Relaxed structures from a DFT study of interstitial O in a stack of amorphous Ta2O5 between TiN(001) electrodes with 5.2 more O per nm²

They can include metastable forms and reference structures, such as a clean host or a free molecule. Learned potentials proposed many of the starting structures, and made any amorphous part.

A periodic cell (N65O113Ta40Ti65), relaxed in r2SCAN:
283
Lattice="10.79 0 0 0 10.79 0 -1.1909 1.031 29.9205" pbc="T T T"
Ti 7.118 2.947 0.062
Ti 0.585 3.825 0.075
Ti 6.336 7.167 0.067
Ti 1.318 10.447 0.088
N 7.548 0.885 0.245
N 5.035 2.55 0.217
N 2.592 4.243 0.192
N 0.082 5.903 0.237
N 4.213 6.759 0.24
N 8.393 7.533 0.225
N 0.95 1.75 0.272
N 9.21 3.369 0.273
N 6.762 5.034 0.256
N 1.78 8.411 0.27
N 5.924 9.241 0.262
N 10.059 10.036 0.266
N 3.404 0.117 0.371
Ti 5.485 0.492 0.358
N 5.492 0.51 2.319
Ti 7.637 0.883 2.299
N 9.661 1.333 2.285
Ti 0.942 1.758 2.321
N 2.976 2.176 2.341
Ti 4.987 2.645 2.296
N 7.14 2.99 2.283
Ti 9.246 3.421 2.312
N 0.51 3.836 2.276
Ti 2.569 4.254 2.307
N 4.645 4.678 2.259
Ti 6.736 5.104 2.278
N 8.812 5.477 2.304
Ti 0.079 5.907 2.301
N 2.16 6.32 2.288
Ti 4.221 6.731 2.284
N 6.316 7.135 2.272
Ti 8.4 7.531 2.306
N 10.474 7.959 2.284
Ti 1.783 8.372 2.319
N 3.829 8.805 2.32
N 7.993 9.6 2.275
Ti 10.071 10.022 2.325
N 1.335 10.454 2.294
Ti 3.364 0.098 2.375
Ti 5.913 9.158 2.356
N 7.751 0.761 4.241
N 4.897 2.706 4.28
Ti 7.158 3.038 4.329
Ti 5.512 0.529 4.42
Ti 9.65 1.337 4.435
Ti 0.477 3.835 4.439
N 2.567 4.256 4.418
Ti 4.654 4.676 4.423
Ti 8.796 5.474 4.447
N 0.081 5.891 4.426
N 4.239 6.73 4.436
Ti 6.324 7.126 4.426
N 8.391 7.547 4.447
N 1.749 8.395 4.426
Ti 7.989 9.606 4.429
N 10.064 10.037 4.442
Ti 1.333 10.454 4.438
N 0.917 1.75 4.451
Ti 2.977 2.173 4.508
N 9.189 3.401 4.466
N 6.733 5.047 4.461
Ti 2.155 6.324 4.463
Ti 10.46 7.951 4.462
Ti 3.831 8.805 4.481
N 5.905 9.235 4.461
N 3.438 10.885 4.478
O 6.413 1.798 5.555
Ti 2.589 4.251 6.536
Ti 0.051 5.9 6.54
Ti 1.733 8.404 6.52
N 9.605 1.352 6.633
Ti 0.873 1.725 6.573
N 0.506 3.831 6.598
N 4.676 4.646 6.59
N 8.797 5.504 6.602
N 2.159 6.317 6.578
Ti 4.283 6.695 6.561
N 6.313 7.139 6.61
Ti 8.351 7.537 6.604
N 10.444 7.98 6.593
N 3.819 8.776 6.595
Ti 5.914 9.217 6.619
N 7.969 9.656 6.619
Ti 10.041 10.068 6.556
N 1.325 10.464 6.583
Ti 3.422 10.864 6.601
N 3.025 2.168 6.65
Ti 5.126 2.647 6.687
Ti 9.209 3.442 6.678
Ti 6.733 5.098 6.722
N 5.386 0.346 6.849
Ti 7.604 0.9 6.757
N 7.239 3.19 7.011
N 0.936 1.732 8.63
N 2.591 4.245 8.587
N 0.069 5.908 8.609
N 1.717 8.389 8.561
N 5.893 9.171 8.65
Ti 2.976 2.14 8.651
N 9.312 3.467 8.696
Ti 2.136 6.327 8.723
N 4.224 6.683 8.66
N 8.374 7.554 8.66
Ti -0.303 8.013 8.723
Ti 3.779 8.738 8.732
N 10.042 10.081 8.687
N 3.366 10.87 8.686
N 7.578 0.897 8.754
N 5.049 2.635 8.772
Ti 0.522 3.865 8.836
N 6.697 5.133 8.823
Ti 5.484 0.427 8.978
Ti 7.128 3.096 8.975
Ti 7.99 9.608 9.033
Ti 1.328 10.452 8.988
Ti 9.717 1.352 9.065
Ti 6.253 7.15 9.094
Ti 4.48 4.633 9.191
Ti 8.867 5.566 9.164
O 3.609 8.786 10.547
O 0.724 3.762 10.626
O 2.092 6.309 10.572
O -0.311 8.002 10.575
O 1.59 10.438 10.737
O 5.215 11.004 10.743
O 10.073 1.534 10.847
O 7.649 3.187 10.786
O 7.761 9.488 10.795
O 9.04 5.812 10.923
O 6.155 7.419 10.852
O 3.935 4.458 10.966
O 3.191 1.696 11.269
Ta 3.46 10.409 11.437
Ta 0.274 2.61 12.109
Ta 9.947 7.189 12.108
Ta 2.34 5.628 12.247
Ta 6.72 8.703 12.267
O 5.748 2.833 12.402
Ta 3.916 3 12.445
Ta 7.602 3.463 12.617
O 4.773 9.43 12.686
O 9.622 3.49 12.82
O 1.974 3.68 12.795
O 0.512 6.004 12.761
O 8.235 7.702 12.858
O 3.016 7.169 12.987
O -0.033 8.711 13.013
O 0.82 1.12 13.181
O 2.585 10.013 13.219
O 6.997 5.112 13.26
O 7.082 10.293 13.273
O 4.152 4.896 13.44
O 5.691 7.514 13.682
O 7.727 2.157 13.975
Ta 0.668 10.129 13.973
O 3.882 1.957 14.096
O 9.561 10.717 14.134
Ta 3.781 8.535 14.156
Ta 5.594 5.719 14.499
Ta 7.889 11.211 14.724
O 1.779 8.446 14.92
O 5.728 3.912 15.428
O 4.216 6.86 15.476
O 4.308 9.718 15.555
Ta 4.644 2.406 15.739
O 6.063 0.995 15.759
O 7.085 6.267 15.848
O 9.767 7.88 15.786
O 7.281 9.616 15.796
O 0.566 10.393 15.882
O 3.15 3.499 16.193
O 1.009 5.778 16.224
O 8.921 1.02 16.505
Ta 0.866 7.61 16.464
Ta 8.023 8.002 16.512
O 0.629 2.651 16.58
Ta 0.128 0.992 17.131
Ta 5.424 10.241 17.083
Ta 1.79 4.258 17.286
O 2.559 7.982 17.341
O 5.782 8.34 17.257
O 4.225 1.324 17.378
O 7.671 3.274 17.488
O 5.332 5.398 17.544
Ta 4.161 6.959 17.555
Ta 7.143 5.087 17.71
O 8.447 6.503 17.887
O 2.909 5.539 18.028
O 8.579 8.948 18.011
O 6.779 11.104 18.237
O 1.597 11.222 18.193
Ta 8.112 1.608 18.319
O 0.154 7.74 18.267
O 4.138 10.048 18.627
O 2.51 2.932 18.747
O 0.459 4.355 18.731
O 9.919 1.188 18.773
Ta 3.143 1.069 19.152
O 4.573 7.492 19.282
Ta 9.386 7.732 19.393
O 7.048 5.091 19.537
O 8.01 2.365 20.07
O 7.421 7.924 20.154
O 4.677 1.29 20.345
Ta 1.197 3.594 20.288
Ta 3.657 8.813 20.319
O 9.232 6.252 20.493
O 2.553 10.401 20.648
O 1.876 1.807 20.742
O 9.661 9.045 20.794
O 2.394 4.793 20.939
O 2.72 7.468 21.139
O 7.068 10.609 21.127
O -0.455 3.426 21.219
Ta 7.225 6.262 21.177
O 5.346 5.96 21.387
O 4.839 9.229 21.635
Ta 8.51 3.068 21.793
Ta 8.078 9.206 21.828
Ta 5.639 0.869 21.978
O 7.927 4.755 22.236
Ta 3.573 5.896 22.155
O 6.694 2.298 22.332
Ta 2.064 11.504 22.433
O 7.449 7.578 22.629
O 3.974 1.43 22.909
O 3.981 4.319 23.129
O 0.405 11.026 23.058
O 1.808 5.926 23.203
O 9.158 2.145 23.298
O 1.793 2.418 23.311
O 8.777 10.09 23.312
O 4.201 7.259 23.39
O 2.842 9.95 23.435
O 5.82 10.405 23.535
Ta 4.447 9.108 23.759
Ta 3.327 2.946 24.34
Ta 9.687 11.461 24.378
Ta 1.381 5.895 24.949
O 0.454 7.62 24.985
O 5.153 3.034 25.258
O 2.436 4.249 25.336
O -0.262 5.043 25.428
O 0.279 1.359 25.546
O 4.617 8.747 25.603
O 8.335 1.214 25.73
O 3.006 1.458 25.664
O 7.857 4.264 25.838
O 9.561 9.985 25.846
O 5.479 5.919 25.946
O 2.65 6.88 25.995
Ta 6.075 4.177 26.333
O 1.322 9.831 26.294
O 9.203 7.211 26.383
Ta -0.073 8.559 26.506
Ta 9.15 5.425 26.697
Ta 4.329 7.19 26.719
Ta 1.662 11.67 26.803
Ta 8.786 11.19 27.384
O 1.863 2.526 28.015
O 7.621 6.016 28.028
O 0.778 7.621 28.027
O 5.832 3.754 28.105
O 3.673 5.875 28.108
O 9.353 9.249 28.131
O 7.068 10.706 28.072
O -0.084 11.464 28.114
O 8.54 2.197 28.156
O -0.653 4.84 28.162
O 5.031 8.16 28.177
O 2.709 10.552 28.174
Ti 1.823 3.083 29.683
Ti 7.597 6.408 29.734
Ti 3.439 5.683 29.838
Ti 0.983 7.417 29.795
Ti 2.664 9.939 29.812
Ti 8.457 2.402 29.915
Ti 9.249 8.965 29.916
Ti 6.772 10.665 29.871

A periodic cell (N65O113Ta40Ti65), relaxed in r2SCAN:
283
Lattice="10.79 0 0 0 10.79 0 -1.1909 1.031 29.9205" pbc="T T T"
Ti 9.656 1.371 0.009
Ti 7.144 2.936 0.09
Ti 0.6 3.811 0.066
Ti 6.355 7.157 0.054
Ti 1.337 10.453 0.082
N 5.066 2.546 0.228
N 2.621 4.236 0.193
N 0.104 5.901 0.224
N 4.238 6.752 0.227
N 8.415 7.533 0.216
N 5.948 9.238 0.248
N 7.575 0.891 0.257
N 0.976 1.746 0.262
N 9.242 3.366 0.266
N 6.778 5.038 0.254
N 1.804 8.404 0.257
N 10.076 10.036 0.262
N 3.423 0.114 0.356
Ti 5.517 0.504 0.353
N 5.516 0.5 2.3
Ti 7.62 0.893 2.328
N 9.668 1.328 2.292
Ti 0.977 1.757 2.319
N 3.021 2.169 2.341
Ti 5.043 2.62 2.331
N 7.164 2.979 2.269
Ti 9.258 3.403 2.314
N 0.543 3.825 2.26
Ti 2.612 4.23 2.284
N 4.679 4.653 2.272
Ti 6.775 5.081 2.291
N 8.835 5.471 2.29
Ti 0.105 5.894 2.288
N 2.189 6.308 2.277
Ti 4.252 6.709 2.278
N 6.342 7.129 2.257
Ti 8.422 7.544 2.293
N 10.493 7.962 2.268
Ti 1.797 8.37 2.297
N 3.856 8.798 2.302
Ti 5.934 9.165 2.339
N 8.003 9.62 2.277
Ti 10.069 10.039 2.309
N 1.354 10.453 2.28
Ti 3.403 0.094 2.354
Ti 5.539 0.511 4.394
Ti 9.639 1.333 4.421
N 0.943 1.746 4.419
N 5.11 2.579 4.443
Ti 7.178 2.986 4.362
N 9.244 3.405 4.444
Ti 0.513 3.832 4.405
N 2.614 4.237 4.397
Ti 4.707 4.644 4.429
N 6.759 5.059 4.441
Ti 8.817 5.464 4.423
N 0.114 5.893 4.398
Ti 2.2 6.319 4.44
N 4.271 6.718 4.406
Ti 6.339 7.131 4.395
N 8.413 7.55 4.417
Ti 10.492 7.958 4.43
N 1.775 8.382 4.398
Ti 3.841 8.794 4.447
N 5.933 9.208 4.436
Ti 8.019 9.637 4.411
N 10.074 10.045 4.43
Ti 1.345 10.443 4.414
N 3.436 10.869 4.442
N 7.593 0.917 4.49
Ti 3.046 2.16 4.491
N 5.504 0.502 6.522
N 9.689 1.343 6.527
Ti 0.94 1.728 6.515
O 7.169 3.026 6.49
Ti 2.603 4.24 6.506
N 8.82 5.486 6.544
Ti 0.077 5.894 6.489
Ti 4.3 6.683 6.503
Ti 8.392 7.558 6.548
Ti 1.77 8.392 6.482
N 8.014 9.61 6.532
Ti 10.055 10.084 6.539
Ti 3.461 10.866 6.519
N 3.036 2.156 6.599
Ti 5.08 2.572 6.574
Ti 9.324 3.424 6.576
N 0.532 3.828 6.562
N 4.707 4.633 6.584
Ti 6.763 5.16 6.564
N 2.191 6.311 6.559
N 6.344 7.123 6.556
N 10.483 7.981 6.564
N 3.851 8.778 6.553
Ti 5.945 9.176 6.566
N 1.357 10.452 6.552
Ti 7.603 0.845 6.718
N 1.763 8.362 8.547
N 7.248 0.382 8.633
N 7.994 1.499 8.599
N 1.002 1.748 8.594
Ti 2.992 2.166 8.591
N 9.303 3.578 8.614
N 2.615 4.221 8.556
N 0.131 5.922 8.598
N 4.255 6.674 8.633
N 8.4 7.525 8.609
N 5.858 9.097 8.584
N 3.402 10.863 8.595
N 5.167 2.547 8.664
N 6.747 5.124 8.708
Ti 2.198 6.299 8.703
Ti -0.217 7.995 8.698
Ti 3.818 8.702 8.707
N 10.049 10.097 8.668
Ti 0.544 3.915 8.805
Ti 1.399 10.42 8.9
Ti 5.329 0.442 9.014
Ti 4.6 4.567 8.996
Ti 9.913 1.33 9.085
Ti 7.287 3.254 9.133
Ti 8.916 5.623 9.099
Ti 6.226 7.11 9.079
Ti 8.044 9.429 9.079
O 3.622 8.824 10.524
O 0.642 3.754 10.59
O 2.196 6.161 10.61
O -0.306 8.034 10.553
O 1.608 10.448 10.676
O 4.269 4.256 10.774
O 6.151 7.428 10.842
O 7.799 9.451 10.844
O 5.201 10.998 10.767
O 10.102 1.501 10.892
O 7.639 3.246 10.87
O 9.027 5.875 10.885
O 3.195 1.698 11.269
Ta 3.411 10.428 11.457
Ta 0.271 2.615 12.11
Ta 9.864 7.249 12.081
Ta 3.972 3.078 12.335
Ta 6.669 8.73 12.264
Ta 2.215 5.696 12.353
O 5.8 2.779 12.507
O 1.995 3.71 12.702
O 4.738 9.458 12.706
Ta 7.593 3.482 12.753
O 9.615 3.495 12.826
O 0.4 6.056 12.805
O 8.177 7.726 12.889
O 2.924 7.25 13.023
O -0.083 8.761 12.993
O 0.804 1.145 13.216
O 2.541 10.031 13.226
O 4.111 4.969 13.325
O 7.004 5.141 13.321
O 7.047 10.343 13.267
O 5.644 7.542 13.685
O 3.843 2.018 14.045
Ta 0.622 10.149 13.995
O 7.765 2.237 14.145
Ta 3.748 8.575 14.172
O 9.519 10.741 14.156
Ta 5.541 5.757 14.52
Ta 7.843 11.219 14.748
O 1.714 8.489 14.94
O 5.622 3.944 15.383
O 4.163 6.865 15.474
O 4.243 9.75 15.575
Ta 4.563 2.412 15.695
O 5.999 1.014 15.756
O 7.019 6.294 15.85
O 9.712 7.903 15.799
O 7.227 9.635 15.808
O 0.506 10.414 15.909
O 3.072 3.504 16.179
O 0.961 5.806 16.23
O 8.87 1.015 16.544
Ta 0.816 7.638 16.48
Ta 7.97 8.02 16.525
O 0.564 2.668 16.601
Ta 5.368 10.276 17.1
Ta 0.075 1.007 17.161
Ta 1.738 4.273 17.29
O 2.517 7.993 17.347
O 5.718 8.362 17.26
O 4.149 1.32 17.359
O 7.619 3.293 17.493
O 5.292 5.413 17.55
Ta 4.119 6.975 17.572
Ta 7.101 5.104 17.748
O 8.399 6.522 17.894
O 2.868 5.549 18.024
O 8.518 8.967 18.024
O 6.719 11.134 18.25
O 1.543 11.233 18.223
Ta 8.062 1.631 18.338
O 0.103 7.775 18.28
O 4.093 10.063 18.643
O 2.465 2.949 18.747
O 0.417 4.379 18.744
O 9.867 1.213 18.804
Ta 3.101 1.086 19.156
O 4.524 7.498 19.297
Ta 9.336 7.761 19.41
O 7.01 5.101 19.566
O 7.969 2.402 20.084
O 7.377 7.943 20.171
O 4.643 1.316 20.341
Ta 1.166 3.615 20.296
Ta 3.614 8.828 20.335
O 9.192 6.275 20.502
O 2.523 10.422 20.664
O 1.846 1.83 20.753
O 9.615 9.069 20.81
O 2.371 4.812 20.936
O 7.037 10.639 21.117
O -0.484 3.453 21.23
Ta 7.194 6.289 21.21
O 2.677 7.486 21.154
O 5.318 5.982 21.4
O 4.813 9.229 21.637
Ta 8.483 3.095 21.809
Ta 8.033 9.241 21.846
Ta 5.611 0.901 21.975
Ta 3.541 5.908 22.163
O 6.665 2.326 22.343
O 7.903 4.782 22.262
Ta 2.039 11.525 22.446
O 7.408 7.607 22.651
O 3.957 1.45 22.911
O 3.963 4.333 23.13
O 0.381 11.039 23.062
O 1.782 5.921 23.207
O 9.135 2.167 23.306
O 1.777 2.434 23.326
O 8.745 10.121 23.318
O 4.162 7.275 23.396
O 2.827 9.973 23.446
O 5.805 10.419 23.518
Ta 4.43 9.123 23.761
Ta 3.321 2.96 24.352
Ta 9.671 11.484 24.391
Ta 1.372 5.902 24.957
O 0.452 7.627 24.984
O 5.143 3.041 25.263
O 2.433 4.259 25.349
O -0.266 5.046 25.426
O 0.273 1.37 25.55
O 4.619 8.753 25.6
O 8.324 1.225 25.74
O 3.001 1.459 25.656
O 7.86 4.263 25.844
O 9.558 9.995 25.842
O 5.487 5.921 25.943
O 2.651 6.885 25.999
Ta 6.076 4.176 26.343
O 1.319 9.836 26.286
O 9.204 7.215 26.381
Ta -0.078 8.568 26.504
Ta 9.148 5.428 26.702
Ta 4.335 7.189 26.712
Ta 1.663 11.67 26.802
Ta 8.787 11.199 27.394
O 1.883 2.529 28.009
O 7.632 6.015 28.031
O 0.788 7.623 28.016
O 5.845 3.754 28.11
O 3.692 5.868 28.103
O 9.365 9.255 28.128
O 7.074 10.711 28.077
O -0.07 11.466 28.113
O 8.555 2.199 28.163
O -0.633 4.844 28.154
O 5.049 8.157 28.166
O 2.72 10.546 28.162
Ti 1.853 3.079 29.679
Ti 7.615 6.405 29.74
Ti 3.483 5.669 29.837
Ti 1.011 7.412 29.78
Ti 2.687 9.936 29.802
Ti 9.267 8.957 29.912
Ti 6.785 10.671 29.881

A periodic cell (N65O113Ta40Ti65), relaxed in r2SCAN:
283
Lattice="10.79 0 0 0 10.79 0 -1.1909 1.031 29.9205" pbc="T T T"
Ti 9.648 1.383 0.003
Ti 7.134 2.947 0.095
Ti 0.597 3.825 0.068
Ti 6.354 7.171 0.055
Ti 1.331 10.463 0.084
N 5.053 2.559 0.233
N 2.612 4.245 0.192
N 0.095 5.913 0.225
N 4.229 6.764 0.229
N 8.405 7.545 0.22
N 7.562 0.903 0.267
N 0.966 1.76 0.265
N 9.231 3.378 0.269
N 6.772 5.049 0.257
N 1.796 8.42 0.256
N 5.941 9.251 0.257
N 10.066 10.051 0.267
N 3.415 0.129 0.358
Ti 5.504 0.519 0.362
N 5.506 0.519 2.31
Ti 7.616 0.907 2.348
N 9.657 1.342 2.295
Ti 0.961 1.771 2.322
N 3.015 2.184 2.348
Ti 5.044 2.635 2.326
N 7.152 2.995 2.274
Ti 9.24 3.421 2.315
N 0.533 3.839 2.261
Ti 2.613 4.244 2.293
N 4.672 4.667 2.268
Ti 6.759 5.093 2.286
N 8.824 5.486 2.292
Ti 0.101 5.908 2.283
N 2.18 6.323 2.271
Ti 4.244 6.723 2.276
N 6.332 7.142 2.264
Ti 8.412 7.559 2.303
N 10.483 7.976 2.267
Ti 1.793 8.384 2.297
N 3.847 8.813 2.303
Ti 5.921 9.174 2.348
N 7.994 9.634 2.284
Ti 10.063 10.055 2.314
N 1.346 10.471 2.278
Ti 3.392 0.116 2.362
Ti 5.518 0.535 4.411
Ti 9.636 1.36 4.431
N 0.935 1.763 4.42
Ti 7.165 3.008 4.365
N 9.235 3.421 4.429
Ti 0.509 3.856 4.404
N 2.605 4.255 4.404
Ti 4.702 4.65 4.418
Ti 8.807 5.475 4.424
N 0.1 5.911 4.391
Ti 2.188 6.34 4.431
N 4.259 6.732 4.413
Ti 6.327 7.128 4.406
N 8.4 7.562 4.416
Ti 10.479 7.966 4.426
N 1.766 8.403 4.39
Ti 3.843 8.82 4.45
N 5.924 9.222 4.432
Ti 7.994 9.649 4.417
N 10.062 10.06 4.418
Ti 1.349 10.463 4.408
N 7.584 0.933 4.472
Ti 3.029 2.175 4.483
N 5.095 2.595 4.505
N 6.749 5.069 4.457
N 3.432 10.888 4.452
Ti 0.892 1.732 6.501
O 7.205 3.024 6.491
Ti 9.302 3.439 6.529
Ti 2.584 4.278 6.502
N 4.683 4.664 6.535
Ti 0.057 5.916 6.481
N 2.162 6.347 6.539
Ti 4.287 6.684 6.524
Ti 8.377 7.574 6.53
N 10.465 7.999 6.547
Ti 1.754 8.435 6.466
Ti 5.937 9.198 6.531
Ti 10.06 10.086 6.501
N 1.351 10.479 6.544
Ti 3.458 10.901 6.54
N 5.526 0.495 6.552
Ti 7.615 0.832 6.628
N 9.638 1.356 6.585
N 3.002 2.181 6.594
N 0.507 3.849 6.553
Ti 6.733 5.149 6.641
N 8.802 5.495 6.552
N 6.33 7.13 6.583
N 3.844 8.803 6.552
N 7.999 9.639 6.578
Ti 5.059 2.625 6.742
N 1.735 8.433 8.524
N 0.906 1.739 8.586
Ti 2.854 2.13 8.577
N 5.744 2.318 8.622
N 9.295 3.469 8.591
N 2.493 4.337 8.573
N 0.069 5.941 8.565
N 4.222 6.73 8.624
N 8.386 7.576 8.615
N 5.933 9.178 8.583
N 3.448 10.936 8.613
N 7.707 0.835 8.662
N 6.819 5.067 8.722
Ti 2.064 6.417 8.678
Ti -0.29 8.045 8.684
Ti 3.814 8.755 8.68
N 10.082 10.08 8.65
N 4.602 2.977 8.833
Ti 0.498 3.905 8.817
Ti 1.359 10.439 8.924
Ti 5.567 0.334 9.001
Ti 9.748 1.286 8.974
Ti 6.297 7.172 9.019
Ti 8.039 9.604 8.993
Ti 7.442 3.173 9.118
Ti 8.881 5.653 9.065
Ti 4.227 4.816 9.328
O 2.061 6.367 10.548
O -0.311 8.042 10.535
O 3.643 8.815 10.497
O 0.686 3.781 10.611
O 1.634 10.45 10.68
O 5.245 10.999 10.742
O 10.076 1.528 10.786
O 9.023 5.855 10.847
O 6.164 7.409 10.786
O 7.755 9.48 10.764
O 7.699 3.159 10.867
O 3.772 4.529 11.119
O 3.21 1.666 11.373
Ta 3.461 10.408 11.444
Ta 9.904 7.2 12.046
Ta 0.232 2.582 12.075
Ta 2.274 5.63 12.214
Ta 6.703 8.699 12.224
O 5.71 2.892 12.382
Ta 3.859 2.997 12.543
Ta 7.555 3.442 12.73
O 0.433 6.002 12.709
O 4.761 9.407 12.68
O 9.579 3.429 12.828
O 1.917 3.68 12.82
O 8.2 7.697 12.829
O 2.993 7.124 13.005
O -0.068 8.714 12.997
O 0.8 1.095 13.139
O 2.568 9.987 13.202
O 7.017 5.104 13.345
O 7.07 10.283 13.256
O 4.159 4.853 13.567
O 5.665 7.483 13.664
Ta 0.649 10.116 13.957
O 7.652 2.16 14.075
O 9.541 10.729 14.131
O 3.899 1.952 14.163
Ta 3.767 8.518 14.16
Ta 5.565 5.73 14.549
Ta 7.864 11.162 14.741
O 1.764 8.439 14.917
O 5.767 3.914 15.525
O 4.207 6.878 15.508
O 4.297 9.698 15.553
O 6.039 0.959 15.793
Ta 4.666 2.419 15.809
O 9.767 7.872 15.794
O 7.285 9.573 15.78
O 7.076 6.272 15.889
O 0.555 10.401 15.865
O 3.152 3.502 16.223
O 1.005 5.772 16.219
O 8.905 0.991 16.514
Ta 0.862 7.603 16.47
Ta 8.032 7.982 16.532
O 0.613 2.657 16.579
Ta 0.117 0.992 17.122
Ta 5.388 10.231 17.117
Ta 1.772 4.258 17.293
O 2.545 7.992 17.349
O 5.76 8.349 17.289
O 4.228 1.348 17.429
O 7.667 3.25 17.518
O 5.322 5.417 17.59
Ta 4.142 6.962 17.59
Ta 7.134 5.069 17.719
O 8.452 6.476 17.904
O 2.887 5.544 18.042
O 8.576 8.932 18.028
O 6.767 11.069 18.249
O 1.589 11.231 18.184
Ta 8.102 1.58 18.335
O 0.148 7.718 18.274
O 4.095 10.051 18.639
O 0.441 4.365 18.736
O 9.916 1.18 18.773
O 2.484 2.939 18.761
Ta 3.113 1.081 19.178
O 4.543 7.506 19.313
Ta 9.384 7.709 19.409
O 7.05 5.071 19.549
O 8 2.329 20.085
O 7.419 7.906 20.159
Ta 1.175 3.608 20.298
Ta 3.616 8.826 20.341
O 4.657 1.274 20.36
O 9.23 6.237 20.517
O 2.508 10.411 20.657
O 1.864 1.824 20.759
O 9.661 9.029 20.804
O 2.377 4.806 20.945
O 7.054 10.583 21.141
O -0.475 3.425 21.224
Ta 7.214 6.25 21.185
O 2.692 7.478 21.165
O 5.332 5.96 21.388
O 4.801 9.263 21.648
Ta 8.49 3.056 21.804
Ta 8.08 9.193 21.841
Ta 5.623 0.845 21.991
O 7.903 4.742 22.249
Ta 3.562 5.898 22.164
O 6.682 2.274 22.338
Ta 2.046 11.511 22.451
O 7.442 7.568 22.637
O 3.965 1.428 22.921
O 3.975 4.322 23.132
O 0.386 11.033 23.064
O 1.802 5.922 23.212
O 9.144 2.149 23.311
O 1.785 2.423 23.325
O 8.767 10.089 23.321
O 4.195 7.265 23.394
O 2.817 9.957 23.453
O 5.804 10.397 23.559
Ta 4.422 9.112 23.782
Ta 3.329 2.947 24.349
Ta 9.676 11.463 24.391
Ta 1.376 5.892 24.958
O 0.456 7.622 24.989
O 5.147 3.033 25.27
O 2.434 4.247 25.343
O -0.27 5.044 25.427
O 0.273 1.364 25.548
O 4.59 8.748 25.62
O 8.326 1.22 25.74
O 3.003 1.455 25.663
O 7.857 4.263 25.849
O 5.48 5.917 25.948
O 9.555 9.991 25.85
O 2.647 6.87 26.004
Ta 6.074 4.173 26.348
O 1.315 9.837 26.294
O 9.2 7.217 26.38
Ta -0.076 8.563 26.506
Ta 9.145 5.43 26.7
Ta 4.327 7.176 26.73
Ta 1.66 11.674 26.804
Ta 8.783 11.2 27.394
O 1.873 2.537 28.009
O 7.627 6.022 28.031
O 0.783 7.626 28.022
O 5.838 3.758 28.116
O 3.685 5.874 28.116
O 9.356 9.26 28.132
O 7.066 10.721 28.082
O -0.08 11.475 28.114
O 8.543 2.208 28.163
O -0.641 4.849 28.157
O 5.052 8.161 28.172
O 2.716 10.556 28.168
Ti 1.841 3.089 29.678
Ti 7.608 6.415 29.738
Ti 1.004 7.426 29.788
Ti 2.681 9.95 29.808
Ti 3.467 5.68 29.856
Ti 9.254 8.969 29.916
Ti 6.775 10.688 29.883
